Relaxed structures: Pm-3m TiRe(100) on Fm-3m Al(100)

4 cells of TiRe(100) on 5 of Al(100), with [001] along [01-3]; the film is strained by +1.5% and +1.5% in the plane and −1.7% along its normal. The learned potential PET-MAD placed the film on the substrate, for up to three pairs of terminations. DFT then relaxed up to 6 Å on each side of the interface, with the rest of the substrate held and the rest of the film rigid, and the same atoms of each slab alone.

The interface (30 Al, 16 Re and 16 Ti atoms), relaxed in r2SCAN+rVV10:
62
Lattice="2.8127 5.6254 0 -5.6254 2.8127 0 0 0 35.84" pbc="T T F"
Al -1.409 1.403 6.587
Al -4.221 4.216 6.587
Al -1.409 4.216 6.587
Al 1.404 4.216 6.587
Al -1.409 7.028 6.587
Al -2.815 2.811 8.616
Al -0.002 2.811 8.616
Al -2.815 5.624 8.616
Al -0.003 5.624 8.616
Al 2.81 5.624 8.616
Al -1.407 1.406 10.63
Al -4.219 4.219 10.63
Al -1.407 4.219 10.63
Al 1.406 4.219 10.63
Al -1.407 7.031 10.63
Al -2.796 2.827 12.604
Al 0.016 2.794 12.604
Al -0.015 5.642 12.607
Al 2.794 5.608 12.607
Al -2.81 5.624 12.808
Al -1.378 3.881 14.633
Al -4.545 4.191 14.632
Al 1.378 4.538 14.634
Al -1.076 7.061 14.636
Al -1.402 1.397 15.776
Al -2.807 5.619 15.977
Al 0.692 2.078 17.377
Al -2.082 3.491 17.377
Al 2.091 4.929 17.378
Al -0.682 6.343 17.378
Re -2.808 5.617 18.634
Re -1.401 1.398 18.654
Re -4.214 2.804 18.772
Re 0.005 4.21 18.772
Ti 0.71 2.099 20.235
Ti -2.104 3.508 20.235
Ti 2.113 4.912 20.235
Ti -0.7 6.32 20.235
Re -1.401 1.397 21.774
Re -4.214 2.803 21.755
Re 0.005 4.21 21.755
Re -2.807 5.616 21.774
Ti 0.709 2.101 23.282
Ti -2.105 3.506 23.282
Ti 2.116 4.912 23.282
Ti -0.697 6.318 23.282
Re -1.4 1.397 24.82
Re -4.213 2.804 24.82
Re 0.006 4.21 24.82
Re -2.806 5.616 24.82
Ti 0.711 2.103 26.319
Ti -2.101 3.51 26.319
Ti 2.118 4.916 26.319
Ti -0.695 6.322 26.319
Re -1.401 1.397 27.957
Re -4.214 2.803 27.957
Re 0.005 4.209 27.957
Re -2.808 5.616 27.957
Ti 0.71 2.099 29.285
Ti -2.103 3.506 29.285
Ti 2.116 4.912 29.285
Ti -0.696 6.319 29.285

The strained slab of Pm-3m TiRe(100) alone (16 Re and 16 Ti atoms), relaxed in r2SCAN+rVV10:
32
Lattice="2.8127 5.6254 0 -5.6254 2.8127 0 0 0 24" pbc="T T F"
Re -0.999 1.525 6.751
Re -4.347 3.204 6.751
Re 0.143 3.799 6.752
Re -3.206 5.477 6.751
Ti -0.696 6.314 8.018
Ti -2.103 3.501 8.214
Ti 2.117 4.907 8.214
Ti 0.71 2.095 8.502
Re -1.443 1.377 9.72
Re -4.198 2.754 9.72
Re -0.008 4.248 9.72
Re -2.762 5.625 9.72
Ti -0.696 6.314 11.238
Ti 0.71 2.095 11.331
Ti -2.103 3.501 11.273
Ti 2.116 4.907 11.273
Re -1.399 1.392 12.806
Re -4.212 2.799 12.806
Re 0.007 4.205 12.806
Re -2.805 5.611 12.806
Ti 0.712 2.098 14.306
Ti -2.1 3.505 14.306
Ti 2.119 4.911 14.306
Ti -0.694 6.318 14.306
Re -1.401 1.392 15.944
Re -4.213 2.798 15.944
Re 0.006 4.204 15.944
Re -2.807 5.611 15.944
Ti 0.711 2.095 17.272
Ti -2.102 3.501 17.272
Ti 2.117 4.907 17.272
Ti -0.696 6.314 17.272
